Relaxed surfaces of CaSiO3 (C2/c)

Miller indices refer to the conventional cell with roughly a = 11.8 Å, b = 6.9 Å, c = 10.5 Å, beta = 111.2°. A slab's termination, or an adsorbate's site, needn't be the most stable one. Unless it was free, the lattice is the bulk crystal's, which may come from another functional.

A (100) slab (12 Ca, 36 O and 12 Si atoms), relaxed in r2SCAN with the first 22 atoms held:
60
Lattice="6.8461 0 0 0 10.5126 0 0 0 26.0232" pbc="T T F"
Ca 5.071 2.734 11.217
Ca 1.775 7.99 11.217
O 5.519 5.243 11.489
O 1.327 10.499 11.489
O 0.655 3.579 11.666
Si 0.323 5.14 11.671
O 6.191 8.835 11.666
Si 6.523 10.396 11.671
O 6.154 0.954 12.783
O 0.692 6.21 12.783
Ca 1.712 2.046 13.012
Ca 5.135 7.302 13.012
O 4.115 3.138 13.24
O 2.731 8.395 13.24
O 2.768 0.513 14.357
Si 3.746 4.208 14.353
O 4.078 5.769 14.357
Si 3.1 9.465 14.353
O 2.096 4.105 14.534
O 4.75 9.362 14.534
Ca 5.198 1.358 14.806
Ca 1.648 6.614 14.806
O 6.242 0.033 7.734
O 0.942 5.365 7.766
Ca 1.387 9.536 7.761
Si 0.269 6.312 8.808
Si 6.507 1.139 8.863
O 0.523 7.927 8.853
O 1.365 1.027 9.02
O 6.215 2.675 8.988
O 5.463 6.259 9.018
Ca 1.617 3.692 9.259
Ca 5.109 8.682 9.553
O 2.968 9.651 9.586
O 3.62 4.432 9.928
O 5.881 0.412 10.241
Si 2.346 0.473 10.254
Si 4.482 5.706 10.254
O 0.915 5.807 10.276
O 3.84 7.09 10.795
O 3.14 1.666 10.879
O 6.563 7.682 15.144
O 0.417 2.258 15.228
O 4.338 3.541 15.748
Si 1.059 3.642 15.769
O 2.458 8.936 15.782
Si 5.769 8.875 15.769
O 0.197 4.917 16.096
O 6.391 10.21 16.437
Ca 1.686 0.666 16.47
Ca 5.04 5.656 16.765
O 2.04 3.089 17.005
O 2.792 6.673 17.036
O 4.788 8.321 17.003
O 3.946 1.421 17.17
Si 3.692 3.036 17.215
Si 3.084 8.209 17.16
O 4.365 3.984 18.257
O 2.819 9.316 18.289
Ca 4.81 10.324 18.262

A (100) slab (18 Ca, 54 O and 18 Si atoms), relaxed in r2SCAN with the first 36 atoms held:
90
Lattice="6.8461 0 0 0 10.5126 0 0 0 31.5248" pbc="T T F"
O 6.154 0.954 12.783
O 0.692 6.21 12.783
Ca 1.712 2.046 13.012
Ca 5.135 7.302 13.012
O 4.115 3.138 13.24
O 2.731 8.395 13.24
O 2.768 0.513 14.357
Si 3.746 4.208 14.353
O 4.078 5.769 14.357
Si 3.1 9.465 14.353
O 2.096 4.105 14.534
O 4.75 9.362 14.534
Ca 5.198 1.358 14.806
Ca 1.648 6.614 14.806
O 0.382 2.295 15.214
O 6.464 7.552 15.214
Si 1.09 3.604 15.762
O 4.395 3.604 15.762
O 2.451 8.86 15.762
Si 5.756 8.86 15.762
O 0.382 4.912 16.311
O 6.464 10.169 16.311
Ca 1.648 0.594 16.719
Ca 5.198 5.85 16.719
O 2.096 3.103 16.99
O 4.75 8.359 16.99
O 4.078 1.439 17.168
Si 3.746 3 17.172
O 2.768 6.695 17.168
Si 3.1 8.256 17.172
O 4.115 4.07 18.285
O 2.731 9.326 18.285
Ca 1.712 5.162 18.513
Ca 5.135 10.418 18.513
O 0.692 0.998 18.741
O 6.154 6.254 18.741
O 6.193 0.034 7.74
Ca 1.358 9.559 7.741
O 0.903 5.363 7.772
Si 0.23 6.333 8.793
O 0.493 7.942 8.826
Si 6.459 1.15 8.858
O 1.316 1.069 8.996
O 6.146 2.686 8.969
O 5.421 6.284 8.995
Ca 1.562 3.698 9.264
Ca 5.081 8.733 9.528
O 2.987 9.725 9.471
O 3.581 4.466 9.919
O 5.847 0.435 10.246
Si 2.319 0.486 10.203
Si 4.429 5.757 10.224
O 0.853 5.837 10.276
O 3.781 7.132 10.759
O 3.064 1.696 10.869
Ca 4.987 2.83 11.125
Ca 1.709 7.912 11.28
O 1.311 10.411 11.393
O 5.46 5.304 11.481
O 0.616 3.612 11.645
Si 0.257 5.165 11.666
O 6.144 8.843 11.681
Si 6.511 10.406 11.664
O 6.144 8.877 19.844
Si 0.257 2.043 19.859
O 0.616 3.596 19.88
Si 6.511 7.315 19.861
O 5.46 1.903 20.044
O 1.311 7.31 20.132
Ca 1.709 9.808 20.245
Ca 4.987 4.378 20.4
O 3.064 5.511 20.655
O 3.781 0.076 20.765
O 0.853 1.37 21.249
Si 4.429 1.45 21.301
Si 2.319 6.722 21.322
O 5.847 6.773 21.279
O 3.581 2.742 21.605
Ca 5.081 8.987 21.997
O 2.987 7.995 22.053
Ca 1.562 3.51 22.261
O 5.421 0.924 22.53
O 1.316 6.139 22.529
O 6.146 4.521 22.556
Si 0.23 0.874 22.732
Si 6.459 6.058 22.666
O 0.493 9.779 22.699
O 0.903 1.845 23.752
O 6.193 7.174 23.785
Ca 1.358 8.161 23.784
